Relaxed point defects in Ac6Te2RbP5 (R-3m)

Each is one defect in a periodic cell, named by the atoms that it adds and removes. Nearby atoms may have rearranged, and its site needn't be the most stable one. Unless it was free, the lattice is the bulk crystal's, which may come from another functional.

One interstitial Rb atom (Ac48P40Rb9Te16, charge +1), relaxed in r2SCAN:
113
Lattice="-9.0813 0 0 -4.5406 -7.8646 0 -4.5406 -2.6215 54.0348" pbc="T T T"
Te -11.358 -6.56 1.878
Te -6.817 -6.585 1.879
Te -9.108 -2.618 1.879
Te -4.531 -2.618 1.882
Rb -8.723 -5.041 4.41
Rb -4.931 -5.029 4.405
Rb -6.819 -1.766 4.405
Rb -2.281 -1.323 4.492
Rb -11.376 -6.576 5.235
Te -13.702 -7.915 7.135
Te -9.03 -7.916 7.132
Te -11.366 -3.869 7.133
Te -6.827 -3.946 7.187
Ac -11.368 -6.568 9.226
Ac -6.829 -6.569 9.198
Ac -9.099 -2.637 9.197
Ac -4.555 -2.635 9.193
P -9.111 -5.269 10.91
P -4.555 -5.269 10.912
P -6.833 -1.322 10.912
P -2.292 -1.331 10.925
Ac -13.631 -7.871 12.775
Ac -9.086 -7.872 12.776
Ac -11.359 -3.934 12.777
Ac -6.817 -3.937 12.773
P -11.368 -6.57 14.499
P -6.828 -6.566 14.496
P -9.095 -2.64 14.495
P -4.56 -2.639 14.494
Ac -9.083 -5.243 16.34
Ac -4.542 -5.244 16.341
Ac -6.813 -1.31 16.341
Ac -2.272 -1.311 16.342
P -13.633 -7.876 18.072
P -9.09 -7.876 18.072
P -11.362 -3.941 18.073
P -6.82 -3.942 18.074
Ac -11.35 -6.551 19.908
Ac -6.809 -6.551 19.909
Ac -9.079 -2.619 19.909
Ac -4.539 -2.619 19.908
P -9.087 -5.249 21.65
P -4.545 -5.249 21.65
P -6.816 -1.316 21.651
P -2.275 -1.317 21.651
Ac -13.617 -7.86 23.479
Ac -9.077 -7.86 23.48
Ac -11.347 -3.928 23.48
Ac -6.807 -3.928 23.479
P -11.353 -6.556 25.232
P -6.811 -6.556 25.231
P -9.082 -2.624 25.231
P -4.541 -2.624 25.231
Ac -15.888 -9.17 27.052
Ac -11.347 -9.17 27.052
Ac -13.617 -5.238 27.052
Ac -9.077 -5.238 27.052
P -13.622 -7.866 28.813
P -9.082 -7.866 28.814
P -11.352 -3.933 28.814
P -6.812 -3.933 28.814
Ac -11.347 -6.549 30.627
Ac -6.806 -6.549 30.626
Ac -9.076 -2.616 30.626
Ac -4.536 -2.617 30.626
P -15.888 -9.173 32.397
P -11.347 -9.173 32.397
P -13.618 -5.241 32.398
P -9.077 -5.241 32.397
Ac -13.614 -7.858 34.2
Ac -9.073 -7.858 34.2
Ac -11.343 -3.926 34.2
Ac -6.803 -3.926 34.2
P -11.343 -6.548 35.981
P -6.802 -6.548 35.98
P -9.072 -2.615 35.98
P -4.531 -2.615 35.98
Ac -15.881 -9.167 37.774
Ac -11.341 -9.168 37.774
Ac -13.612 -5.234 37.774
Ac -9.07 -5.234 37.773
P -13.608 -7.855 39.563
P -9.067 -7.854 39.562
P -11.337 -3.922 39.562
P -6.798 -3.923 39.565
Ac -11.338 -6.544 41.346
Ac -6.799 -6.545 41.348
Ac -9.069 -2.611 41.348
Ac -4.527 -2.61 41.346
P -15.877 -9.163 43.147
P -11.335 -9.162 43.146
P -13.605 -5.229 43.145
P -9.066 -5.23 43.146
Ac -13.602 -7.849 44.924
Ac -9.06 -7.848 44.923
Ac -11.331 -3.915 44.924
Ac -6.792 -3.917 44.924
Te -11.338 -6.544 46.912
Te -6.802 -6.548 46.918
Te -9.072 -2.615 46.918
Te -4.528 -2.612 46.912
Rb -15.885 -9.171 49.377
Rb -11.347 -9.172 49.382
Rb -13.619 -5.238 49.382
Rb -9.071 -5.237 49.378
Te -13.613 -7.857 51.944
Te -9.077 -7.859 51.943
Te -11.344 -3.931 51.944
Te -6.802 -3.925 51.943
Ac -11.354 -6.558 53.899
Ac -6.815 -6.556 53.897
Ac -9.084 -2.624 53.897
Ac -4.541 -2.624 53.898

One interstitial Ac atom (Ac49P40Rb8Te16, charge +3), relaxed in r2SCAN:
113
Lattice="-9.0813 0 0 -4.5406 -7.8646 0 -4.5406 -2.6215 54.0348" pbc="T T T"
Te -6.83 -6.569 1.817
Te -9.097 -2.646 1.82
Te -4.559 -2.638 1.835
Te -11.371 -6.57 2.272
Rb -8.654 -5.009 4.291
Rb -5.039 -4.992 4.272
Rb -6.838 -1.892 4.262
Rb -2.3 -1.342 4.311
Ac -11.412 -6.614 5.531
Te -13.748 -7.934 7.001
Te -9.032 -7.893 7.012
Te -11.352 -3.905 7.015
Te -6.831 -3.949 7.167
Ac -6.812 -6.527 9.277
Ac -9.057 -2.636 9.272
Ac -4.575 -2.641 9.256
Ac -11.347 -6.55 9.439
P -2.293 -1.332 10.822
P -9.096 -5.256 10.882
P -4.562 -5.252 10.872
P -6.826 -1.335 10.869
Ac -13.633 -7.865 12.867
Ac -9.056 -7.864 12.871
Ac -11.343 -3.905 12.872
Ac -6.802 -3.923 12.88
P -11.367 -6.568 14.436
P -6.82 -6.564 14.46
P -9.091 -2.629 14.459
P -4.551 -2.63 14.457
Ac -9.073 -5.231 16.418
Ac -4.525 -5.229 16.424
Ac -6.798 -1.295 16.425
Ac -2.26 -1.3 16.431
P -13.628 -7.87 18.036
P -9.088 -7.868 18.039
P -11.356 -3.941 18.04
P -6.821 -3.94 18.035
Ac -11.34 -6.54 19.982
Ac -6.794 -6.54 19.981
Ac -9.067 -2.604 19.982
Ac -4.527 -2.607 19.977
P -9.083 -5.248 21.619
P -4.545 -5.245 21.624
P -6.812 -1.317 21.623
P -2.276 -1.316 21.623
Ac -13.605 -7.849 23.536
Ac -9.067 -7.846 23.541
Ac -11.333 -3.918 23.538
Ac -6.798 -3.916 23.54
P -11.355 -6.556 25.209
P -6.809 -6.557 25.207
P -9.083 -2.623 25.21
P -4.54 -2.625 25.205
Ac -15.88 -9.159 27.098
Ac -11.334 -9.16 27.097
Ac -13.608 -5.227 27.1
Ac -9.065 -5.23 27.095
P -13.622 -7.868 28.794
P -9.081 -7.866 28.796
P -11.35 -3.934 28.794
P -6.813 -3.934 28.794
Ac -11.339 -6.54 30.656
Ac -6.797 -6.539 30.657
Ac -9.067 -2.609 30.658
Ac -4.527 -2.609 30.656
P -15.889 -9.175 32.38
P -11.348 -9.174 32.382
P -13.618 -5.243 32.382
P -9.08 -5.243 32.382
Ac -13.611 -7.853 34.216
Ac -9.067 -7.854 34.215
Ac -11.34 -3.919 34.216
Ac -6.798 -3.922 34.213
P -11.343 -6.551 35.967
P -6.805 -6.549 35.97
P -9.072 -2.618 35.967
P -4.536 -2.617 35.969
Ac -15.879 -9.168 37.771
Ac -11.341 -9.166 37.776
Ac -13.608 -5.234 37.772
Ac -9.071 -5.232 37.774
P -13.613 -7.856 39.553
P -9.067 -7.857 39.551
P -11.341 -3.924 39.555
P -6.798 -3.926 39.553
Ac -11.34 -6.548 41.329
Ac -6.802 -6.547 41.333
Ac -9.07 -2.614 41.329
Ac -4.531 -2.612 41.331
P -15.877 -9.165 43.14
P -11.338 -9.163 43.139
P -13.605 -5.233 43.136
P -9.07 -5.232 43.138
Ac -13.607 -7.852 44.894
Ac -9.068 -7.853 44.893
Ac -11.339 -3.923 44.895
Ac -6.797 -3.923 44.888
Te -11.346 -6.55 46.915
Te -6.805 -6.547 46.902
Te -9.072 -2.619 46.902
Te -4.539 -2.62 46.903
Rb -15.894 -9.18 49.258
Rb -11.355 -9.186 49.286
Rb -13.634 -5.242 49.287
Rb -9.069 -5.239 49.284
Te -9.044 -7.892 51.948
Te -11.352 -3.899 51.945
Te -13.68 -7.899 51.964
Te -6.812 -3.93 52.042
Ac -11.371 -6.576 53.78
Ac -6.836 -6.58 53.904
Ac -9.115 -2.637 53.904
Ac -4.538 -2.631 53.893

P in place of one Te atom (Ac48P41Rb8Te15, charge -1), relaxed in r2SCAN:
112
Lattice="-9.0813 0 0 -4.5406 -7.8646 0 -4.5406 -2.6215 54.0348" pbc="T T T"
Ac -9.082 -0.002 0.01
Ac -6.793 -3.925 0.052
Ac -2.283 -3.929 0.058
Ac -4.542 -0.013 0.061
Te -11.382 -6.575 2.012
Te -6.807 -6.569 2.004
Te -9.088 -2.619 1.999
Te -4.552 -2.635 2.074
Rb -9.089 -5.255 4.558
Rb -4.562 -5.426 4.719
Rb -6.978 -1.247 4.709
Rb -2.13 -1.238 4.694
Te -9.087 -7.896 7.029
Te -11.369 -3.933 7.038
Te -6.827 -3.944 7.06
P -13.634 -7.869 7.45
Ac -11.457 -6.629 8.936
Ac -6.757 -6.637 8.955
Ac -9.115 -2.539 8.961
Ac -4.571 -2.652 9.054
P -9.088 -5.243 10.909
P -4.555 -5.235 10.878
P -6.805 -1.334 10.877
P -2.305 -1.333 10.871
Ac -13.647 -7.886 12.6
Ac -9.108 -7.868 12.587
Ac -11.364 -3.968 12.585
Ac -6.843 -3.963 12.574
P -11.368 -6.566 14.465
P -6.81 -6.568 14.475
P -9.09 -2.615 14.476
P -4.547 -2.621 14.494
Ac -9.101 -5.26 16.186
Ac -4.561 -5.254 16.185
Ac -6.828 -1.335 16.185
Ac -2.288 -1.331 16.18
P -13.625 -7.863 18.069
P -9.085 -7.858 18.063
P -11.35 -3.939 18.064
P -6.819 -3.938 18.058
Ac -11.365 -6.57 19.78
Ac -6.823 -6.572 19.782
Ac -9.095 -2.632 19.782
Ac -4.554 -2.634 19.777
P -4.54 -5.235 21.65
P -6.806 -1.313 21.65
P -2.272 -1.312 21.647
P -9.079 -5.239 21.652
Ac -13.63 -7.874 23.374
Ac -9.09 -7.873 23.379
Ac -11.359 -3.945 23.378
Ac -6.82 -3.944 23.377
P -11.349 -6.55 25.235
P -6.804 -6.551 25.236
P -9.077 -2.615 25.237
P -4.536 -2.617 25.237
Ac -9.085 -5.251 26.974
Ac -4.545 -5.249 26.976
Ac -6.814 -1.317 26.974
Ac -2.275 -1.317 26.974
P -13.615 -7.859 28.824
P -9.074 -7.858 28.825
P -11.344 -3.925 28.822
P -6.804 -3.924 28.821
Ac -11.352 -6.554 30.569
Ac -6.81 -6.553 30.569
Ac -9.08 -2.627 30.572
Ac -4.541 -2.627 30.573
P -15.88 -9.163 32.407
P -11.341 -9.162 32.408
P -13.61 -5.237 32.413
P -9.071 -5.236 32.414
Ac -13.617 -7.867 34.169
Ac -9.074 -7.868 34.168
Ac -11.346 -3.926 34.164
Ac -6.804 -3.927 34.162
P -11.336 -6.539 35.991
P -6.797 -6.538 35.993
P -9.066 -2.614 35.998
P -4.527 -2.613 36
Ac -15.879 -9.166 37.758
Ac -11.341 -9.165 37.76
Ac -13.609 -5.242 37.764
Ac -9.071 -5.241 37.765
P -13.603 -7.853 39.585
P -9.06 -7.854 39.583
P -11.332 -3.914 39.58
P -6.79 -3.915 39.579
Ac -11.332 -6.54 41.357
Ac -6.794 -6.539 41.359
Ac -9.062 -2.613 41.361
Ac -4.523 -2.612 41.363
P -15.867 -9.156 43.174
P -11.327 -9.155 43.174
P -13.597 -5.226 43.175
P -9.057 -5.225 43.177
Ac -13.595 -7.845 44.966
Ac -9.054 -7.845 44.966
Ac -11.325 -3.912 44.966
Ac -6.783 -3.912 44.965
Te -11.339 -6.545 46.963
Te -6.797 -6.545 46.963
Te -9.067 -2.611 46.962
Te -4.527 -2.611 46.965
Rb -15.874 -9.164 49.527
Rb -11.346 -9.165 49.528
Rb -13.611 -5.24 49.528
Rb -9.07 -5.235 49.517
Te -13.611 -7.857 52.091
Te -9.069 -7.85 52.058
Te -11.329 -3.929 52.06
Te -6.814 -3.933 52.063

P in place of one Rb atom (Ac48P41Rb7Te16, charge +2), relaxed in r2SCAN:
112
Lattice="-9.0813 0 0 -4.5406 -7.8646 0 -4.5406 -2.6215 54.0348" pbc="T T T"
Ac -9.068 -7.829 0.267
Ac -11.312 -3.947 0.268
Te -6.599 -6.524 1.908
Te -8.933 -2.479 1.9
Te -4.538 -2.626 2.146
Te -10.844 -6.259 3.067
Rb -2.149 -1.259 4.367
Rb -4.819 -5.286 4.596
Rb -6.981 -1.538 4.596
P -9.556 -5.527 5.187
Te -9.172 -7.633 6.668
Te -11.198 -4.151 6.665
Te -13.685 -7.91 7.085
Te -6.861 -3.973 7.097
Ac -11.411 -6.594 9.079
Ac -6.851 -6.581 9.082
Ac -9.123 -2.651 9.08
Ac -4.643 -2.68 9.105
P -4.588 -5.242 10.722
P -6.827 -1.367 10.722
P -2.37 -1.376 10.717
P -9.16 -5.297 10.752
Ac -13.656 -7.882 12.683
Ac -9.117 -7.879 12.682
Ac -11.384 -3.952 12.679
Ac -6.847 -3.95 12.698
P -11.412 -6.593 14.333
P -6.849 -6.597 14.33
P -4.592 -2.657 14.35
P -9.134 -2.643 14.331
Ac -9.1 -5.25 16.264
Ac -4.562 -5.252 16.265
Ac -6.832 -1.318 16.263
Ac -2.292 -1.318 16.27
P -13.655 -7.889 17.941
P -9.118 -7.886 17.936
P -11.384 -3.961 17.935
P -6.846 -3.957 17.935
Ac -6.819 -6.554 19.848
Ac -9.09 -2.62 19.848
Ac -11.359 -6.553 19.852
Ac -4.545 -2.619 19.853
P -9.1 -5.255 21.543
P -4.563 -5.257 21.542
P -6.833 -1.327 21.543
P -2.288 -1.325 21.545
Ac -13.617 -7.853 23.443
Ac -9.08 -7.854 23.437
Ac -11.349 -3.927 23.441
Ac -6.806 -3.925 23.443
P -11.358 -6.562 25.158
P -6.821 -6.564 25.156
P -9.091 -2.626 25.152
P -4.546 -2.623 25.153
Ac -15.882 -9.167 27.039
Ac -11.344 -9.169 27.035
Ac -9.071 -5.227 27.033
Ac -4.534 -5.227 27.029
P -13.621 -7.861 28.763
P -9.084 -7.862 28.761
P -11.354 -3.938 28.766
P -6.811 -3.936 28.768
Ac -11.339 -6.544 30.627
Ac -6.8 -6.546 30.623
Ac -9.071 -2.605 30.619
Ac -4.528 -2.605 30.62
P -15.886 -9.173 32.371
P -11.346 -9.175 32.37
P -13.617 -5.236 32.367
P -9.074 -5.236 32.368
Ac -13.606 -7.849 34.206
Ac -9.067 -7.85 34.206
Ac -11.337 -3.921 34.208
Ac -6.795 -3.919 34.209
P -11.339 -6.544 35.976
P -6.797 -6.545 35.974
P -9.068 -2.612 35.975
P -4.527 -2.613 35.976
Ac -15.873 -9.159 37.797
Ac -11.333 -9.16 37.798
Ac -13.604 -5.23 37.8
Ac -9.061 -5.229 37.798
P -13.602 -7.853 39.593
P -9.059 -7.852 39.589
P -11.329 -3.915 39.586
P -6.791 -3.916 39.589
Ac -11.325 -6.533 41.389
Ac -6.791 -6.535 41.393
Ac -9.059 -2.61 41.398
Ac -4.516 -2.607 41.394
P -15.868 -9.155 43.203
P -11.318 -9.15 43.197
P -13.589 -5.225 43.2
P -9.055 -5.226 43.214
Ac -13.59 -7.848 44.971
Ac -9.051 -7.849 44.993
Ac -11.326 -3.906 44.991
Ac -6.77 -3.903 44.977
Te -11.342 -6.546 46.993
Te -6.776 -6.534 46.975
Te -9.045 -2.604 46.976
Te -4.522 -2.609 47.012
Rb -15.82 -9.141 49.43
Rb -9.066 -5.239 49.39
Rb -11.349 -9.158 49.484
Rb -13.606 -5.25 49.482
Te -8.911 -7.774 52.088
Te -11.179 -3.845 52.092
Te -6.957 -4.018 52.2
Te -13.654 -7.886 52.271
Ac -4.618 -2.681 53.77
Ac -11.26 -6.517 53.995

P in place of one Ac atom (Ac47P41Rb8Te16, charge +2), loosely relaxed in r2SCAN:
112
Lattice="-9.0813 0 0 -4.5406 -7.8646 0 -4.5406 -2.6215 54.0348" pbc="T T T"
Te -11.363 -6.559 1.999
Te -6.823 -6.558 1.999
Te -9.093 -2.625 1.999
Te -4.552 -2.626 1.999
Rb -9.093 -5.251 4.512
Rb -4.553 -5.251 4.512
Rb -6.823 -1.318 4.513
Rb -2.282 -1.318 4.512
Te -13.632 -7.873 7.095
Te -9.093 -7.876 7.095
Te -11.365 -3.943 7.095
Te -6.821 -3.941 7.094
Ac -11.382 -6.582 9.053
Ac -6.84 -6.581 9.053
Ac -9.111 -2.651 9.052
Ac -4.571 -2.65 9.052
P -9.096 -5.258 10.9
P -4.553 -5.256 10.902
P -6.824 -1.322 10.905
P -2.284 -1.323 10.904
Ac -13.647 -7.894 12.64
Ac -9.104 -7.893 12.643
Ac -11.374 -3.958 12.648
Ac -6.837 -3.959 12.645
P -11.359 -6.565 14.517
P -6.819 -6.562 14.517
P -9.087 -2.632 14.516
P -4.549 -2.635 14.509
Ac -9.099 -5.275 16.22
Ac -4.557 -5.273 16.225
Ac -6.824 -1.334 16.238
Ac -2.292 -1.334 16.236
P -13.62 -7.88 18.107
P -9.079 -7.872 18.124
P -11.361 -3.934 18.122
P -6.802 -3.94 18.123
Ac -11.362 -6.565 19.818
Ac -6.818 -6.57 19.824
Ac -9.093 -2.668 19.792
Ac -4.555 -2.664 19.811
P -9.077 -5.299 21.685
P -6.842 -1.301 21.699
P -2.226 -1.317 21.704
P -4.551 -5.22 21.771
Ac -13.624 -7.93 23.295
Ac -9.081 -7.992 23.352
Ac -11.273 -3.938 23.471
Ac -6.888 -3.921 23.462
P -9.088 -2.409 25.093
P -4.534 -2.748 25.215
P -10.966 -6.547 25.501
P -7.25 -6.498 25.52
P -9.106 -6.661 26.556
Ac -6.891 -1.515 27.033
Ac -11.251 -1.481 27.054
Ac -4.514 -5.171 27.224
P -9.098 -7.613 28.446
P -13.617 -7.894 28.74
P -6.659 -3.864 28.92
P -11.513 -3.834 28.919
Ac -11.376 -6.467 30.622
Ac -6.758 -6.472 30.62
Ac -9.062 -2.645 30.584
Ac -4.538 -2.635 30.743
P -11.368 -9.08 32.343
P -9.078 -5.249 32.306
P -15.869 -9.104 32.356
P -13.628 -5.218 32.366
Ac -13.606 -7.821 34.211
Ac -9.06 -7.814 34.2
Ac -11.323 -3.874 34.234
Ac -6.808 -3.88 34.234
P -11.342 -6.503 35.944
P -6.812 -6.498 35.948
P -9.074 -2.585 35.933
P -4.54 -2.591 35.916
Ac -15.875 -9.119 37.8
Ac -11.329 -9.116 37.804
Ac -13.598 -5.192 37.793
Ac -9.063 -5.193 37.801
P -13.613 -7.826 39.527
P -9.067 -7.826 39.532
P -11.342 -3.884 39.539
P -6.797 -3.887 39.538
Ac -11.328 -6.501 41.385
Ac -6.786 -6.499 41.387
Ac -9.055 -2.568 41.38
Ac -4.517 -2.568 41.382
P -15.875 -9.131 43.142
P -11.338 -9.131 43.142
P -13.606 -5.202 43.138
P -9.067 -5.201 43.136
Ac -13.595 -7.811 44.971
Ac -9.055 -7.811 44.97
Ac -11.325 -3.878 44.971
Ac -6.784 -3.878 44.971
Te -11.345 -6.515 46.939
Te -6.803 -6.515 46.938
Te -9.074 -2.586 46.939
Te -4.533 -2.586 46.938
Rb -15.886 -9.148 49.497
Rb -11.345 -9.148 49.497
Rb -13.615 -5.216 49.498
Rb -9.075 -5.216 49.498
Te -13.616 -7.849 52.024
Te -9.074 -7.849 52.024
Te -11.344 -3.917 52.024
Te -6.805 -3.917 52.024
Ac -13.625 -10.481 54.025
Ac -9.084 -10.481 54.025
Ac -11.355 -6.549 54.025
Ac -6.814 -6.549 54.025

P in place of one Ac atom (Ac47P41Rb8Te16, charge +1, atomic moments summing to 0.5 μB), loosely relaxed in r2SCAN:
112
Lattice="-9.0813 0 0 -4.5406 -7.8646 0 -4.5406 -2.6215 54.0348" pbc="T T T"
Te -11.359 -6.556 2
Te -6.819 -6.556 2
Te -9.089 -2.624 2
Te -4.549 -2.624 2
Rb -9.093 -5.253 4.507
Rb -4.553 -5.253 4.508
Rb -6.823 -1.321 4.508
Rb -2.282 -1.321 4.507
Te -13.636 -7.88 7.1
Te -9.095 -7.881 7.101
Te -11.366 -3.947 7.1
Te -6.825 -3.947 7.1
Ac -11.383 -6.586 9.067
Ac -6.841 -6.586 9.067
Ac -9.112 -2.654 9.066
Ac -4.572 -2.655 9.066
P -9.1 -5.266 10.899
P -4.557 -5.266 10.901
P -6.829 -1.332 10.902
P -2.288 -1.333 10.902
Ac -13.647 -7.898 12.658
Ac -9.105 -7.898 12.659
Ac -11.375 -3.964 12.663
Ac -6.836 -3.965 12.662
P -11.363 -6.578 14.506
P -6.826 -6.576 14.506
P -9.093 -2.646 14.505
P -4.554 -2.646 14.498
Ac -9.1 -5.28 16.242
Ac -4.558 -5.279 16.244
Ac -6.826 -1.343 16.255
Ac -2.292 -1.343 16.255
P -13.627 -7.891 18.088
P -9.086 -7.887 18.108
P -6.807 -3.955 18.108
P -11.369 -3.948 18.107
Ac -11.365 -6.576 19.843
Ac -6.817 -6.579 19.846
Ac -9.094 -2.673 19.816
Ac -4.556 -2.666 19.844
P -9.085 -5.304 21.668
P -6.849 -1.311 21.686
P -2.23 -1.331 21.695
P -4.56 -5.244 21.752
Ac -13.624 -7.934 23.343
Ac -9.082 -7.983 23.397
Ac -11.272 -3.955 23.499
Ac -6.891 -3.94 23.486
P -9.09 -2.443 25.091
P -4.54 -2.749 25.207
P -10.989 -6.58 25.473
P -7.213 -6.537 25.476
P -9.1 -6.439 26.637
Ac -11.274 -1.458 27.043
Ac -6.874 -1.488 27.028
Ac -4.521 -5.193 27.189
P -9.098 -7.679 28.449
P -13.62 -7.892 28.745
P -6.666 -3.863 28.916
P -11.506 -3.841 28.908
Ac -11.366 -6.46 30.59
Ac -6.775 -6.466 30.588
Ac -9.065 -2.651 30.558
Ac -4.537 -2.616 30.688
P -11.361 -9.071 32.348
P -9.076 -5.239 32.319
P -15.871 -9.094 32.364
P -13.627 -5.208 32.361
Ac -13.608 -7.816 34.184
Ac -9.063 -7.816 34.185
Ac -11.33 -3.866 34.207
Ac -6.806 -3.872 34.208
P -9.073 -2.58 35.941
P -4.536 -2.584 35.931
P -11.34 -6.491 35.954
P -6.808 -6.486 35.957
Ac -15.875 -9.112 37.783
Ac -11.332 -9.11 37.785
Ac -13.601 -5.192 37.78
Ac -9.064 -5.192 37.786
P -13.608 -7.821 39.537
P -9.064 -7.821 39.541
P -11.338 -3.872 39.548
P -6.793 -3.875 39.547
Ac -11.327 -6.495 41.371
Ac -6.786 -6.493 41.372
Ac -9.055 -2.567 41.369
Ac -4.516 -2.567 41.371
P -15.87 -9.122 43.146
P -11.332 -9.121 43.147
P -13.6 -5.196 43.143
P -9.061 -5.195 43.141
Ac -13.591 -7.807 44.964
Ac -9.05 -7.808 44.962
Ac -11.321 -3.873 44.963
Ac -6.78 -3.874 44.963
Te -11.337 -6.511 46.937
Te -6.797 -6.511 46.937
Te -9.067 -2.58 46.937
Te -4.526 -2.58 46.936
Rb -15.882 -9.145 49.501
Rb -11.341 -9.145 49.501
Rb -13.611 -5.213 49.502
Rb -9.071 -5.213 49.502
Te -13.614 -7.849 52.031
Te -9.073 -7.849 52.032
Te -11.343 -3.917 52.032
Te -6.802 -3.917 52.032
Ac -13.623 -10.48 54.028
Ac -9.082 -10.48 54.028
Ac -11.353 -6.548 54.028
Ac -6.812 -6.548 54.028

Te in place of one P atom (Ac48P39Rb8Te17, charge +1), relaxed in r2SCAN:
112
Lattice="-9.0813 0 0 -4.5406 -7.8646 0 -4.5406 -2.6215 54.0348" pbc="T T T"
Ac -6.811 -3.932 0.003
Ac -2.27 -3.932 0.003
Ac -4.54 0.001 0.003
Ac 0 0.001 0.003
Te -11.359 -6.56 1.994
Te -6.818 -6.559 1.994
Te -9.088 -2.627 1.994
Te -4.547 -2.627 1.994
Rb -9.087 -5.249 4.515
Rb -4.546 -5.249 4.515
Rb -6.817 -1.317 4.515
Rb -2.276 -1.317 4.515
Te -13.629 -7.87 7.075
Te -9.088 -7.87 7.076
Te -11.359 -3.937 7.075
Te -6.818 -3.937 7.075
Ac -11.373 -6.573 9.045
Ac -6.832 -6.573 9.045
Ac -9.102 -2.64 9.044
Ac -4.562 -2.64 9.045
P -9.091 -5.251 10.868
P -4.551 -5.251 10.868
P -6.821 -1.32 10.868
P -2.28 -1.32 10.868
Ac -13.637 -7.878 12.632
Ac -9.097 -7.878 12.632
Ac -11.367 -3.949 12.633
Ac -6.827 -3.948 12.633
P -11.359 -6.561 14.459
P -6.819 -6.562 14.459
P -9.09 -2.625 14.459
P -4.548 -2.626 14.457
Ac -9.093 -5.254 16.21
Ac -4.554 -5.252 16.207
Ac -6.822 -1.327 16.208
Ac -2.285 -1.326 16.209
P -13.625 -7.866 18.041
P -9.086 -7.865 18.046
P -11.356 -3.938 18.046
P -6.814 -3.936 18.045
Ac -11.369 -6.57 19.779
Ac -6.814 -6.57 19.78
Ac -9.092 -2.624 19.779
Ac -4.549 -2.63 19.788
P -9.082 -5.242 21.612
P -4.543 -5.239 21.632
P -6.812 -1.314 21.631
P -2.267 -1.31 21.627
Ac -9.089 -7.849 23.34
Ac -11.338 -3.954 23.34
Ac -6.841 -3.954 23.339
Ac -13.627 -7.87 23.386
P -4.54 -2.621 25.15
P -11.346 -6.551 25.213
P -6.804 -6.556 25.225
P -9.08 -2.61 25.23
Ac -4.541 -5.142 26.897
Ac -6.72 -1.364 26.897
Ac -2.37 -1.369 26.896
Ac -9.081 -5.243 26.998
Te -13.619 -7.864 28.808
P -9.081 -7.865 28.808
P -11.351 -3.932 28.809
P -6.81 -3.932 28.809
Ac -4.541 -2.621 30.613
Ac -11.249 -6.493 30.715
Ac -6.901 -6.499 30.713
Ac -9.08 -2.722 30.714
P -15.893 -9.176 32.405
P -11.354 -9.17 32.394
P -13.619 -5.254 32.389
P -9.078 -5.241 32.469
Ac -13.614 -7.858 34.227
Ac -9.07 -7.88 34.273
Ac -11.363 -3.908 34.273
Ac -6.778 -3.908 34.275
P -11.35 -6.552 35.995
P -6.806 -6.548 35.99
P -9.075 -2.623 35.988
P -4.536 -2.619 36.008
Ac -15.872 -9.158 37.837
Ac -11.345 -9.157 37.837
Ac -13.608 -5.238 37.837
Ac -9.069 -5.232 37.827
P -13.614 -7.86 39.581
P -9.072 -7.861 39.577
P -11.343 -3.924 39.578
P -6.804 -3.926 39.58
Ac -11.333 -6.537 41.41
Ac -6.796 -6.537 41.41
Ac -9.064 -2.609 41.41
Ac -4.524 -2.607 41.407
P -15.882 -9.166 43.17
P -11.341 -9.166 43.169
P -13.611 -5.235 43.169
P -9.071 -5.235 43.17
Ac -13.6 -7.845 44.998
Ac -9.059 -7.846 44.999
Ac -11.33 -3.912 44.999
Ac -6.788 -3.912 44.999
Te -11.345 -6.548 46.966
Te -6.804 -6.548 46.965
Te -9.074 -2.616 46.965
Te -4.534 -2.616 46.966
Rb -15.885 -9.169 49.53
Rb -11.345 -9.168 49.53
Rb -13.615 -5.237 49.53
Rb -9.074 -5.237 49.53
Te -13.615 -7.859 52.043
Te -9.074 -7.858 52.043
Te -11.344 -3.926 52.043
Te -6.804 -3.926 52.043
